Crystal record: Sc5Sb4S (I4/m)

Sc5Sb4S was modelled from Sc5Sb4Te (I4/m; itself a constructed crystal) by replacing Te by S.

How was it computed?
The DFT code relaxed the cell in r2SCAN, with the DFT code's soft PAW datasets, plane waves to 500 eV, Gaussian smearing of 0.1 eV. A copy was also relaxed with the hybrid HSE06, PBEsol and the machine-learned potential PET-OMat-S.

Computing times, on virtual CPUs of a shared AMD EPYC server
Method | k-points | One run
r2SCAN | 6×6×6 | 65 s on 1 CPU
PBEsol | 6×6×6 | 60 s on 1 CPU
r2SCAN+SOC | 6×6×6 | 2 min on 6 CPUs
HSE06 | 6×6×6 | 67 s on 8 CPUs
HSEsol | 6×6×6 | 69 s on 8 CPUs
PET-OMat-S | n/a | under 1 s on 1 CPU
One run is the wall time to compute the 10-atom cell from scratch, at fixed geometry with those k-points, plus any analysis of its bands, orbitals and charges, which differs between methods.

The formation energy's elemental references include the S8 molecule. HSE06 tends to make a metal's bands too wide and its moments too large, so a GGA is often nearer to measurement. The density of states is a broadened average over interpolated bands, and can be 20% or more from the value at the Fermi level itself.

Where are the atoms?
{"space_group": "I4/m (No. 87)", "abc_angstrom": [9.081, 9.081, 5.796], "angles": [90, 90, 90], "sites": [["Sc", "2a", 0, 0, 0], ["Sc", "8h", 0.2163, 0.4011, 0], ["Sb", "8h", 0.3025, 0.094, 0], ["S", "2b", 0, 0, 0.5]]}

What does the calculation predict?
Formation energy (eV/atom): r2SCAN gives −1.302, HSE06 gives −1.286, PBEsol gives −1.158, PET-OMat-S gives −1.086
Volume per atom (Å³): r2SCAN gives 23.90, HSE06 gives 23.68, PBEsol gives 22.94, PET-OMat-S gives 23.99
Bulk modulus (GPa): r2SCAN gives 74, PBEsol gives 76, PET-OMat-S gives 68
Density of states at E_F (states/eV per atom): r2SCAN gives 0.27, HSE06 gives 0.21, PBEsol gives 0.29
Shear modulus (GPa): r2SCAN gives 46, PBEsol gives 43, PET-OMat-S gives 37
Debye temperature from elasticity (K): r2SCAN gives 341, PBEsol gives 328, PET-OMat-S gives 310

It has no band gap in r2SCAN, and the states at the Fermi level are mainly Sc d. It has none in HSE06 or HSEsol either.

What is known of its stability?
At 0 K, PBEsol finds no imaginary vibration at the zone centre.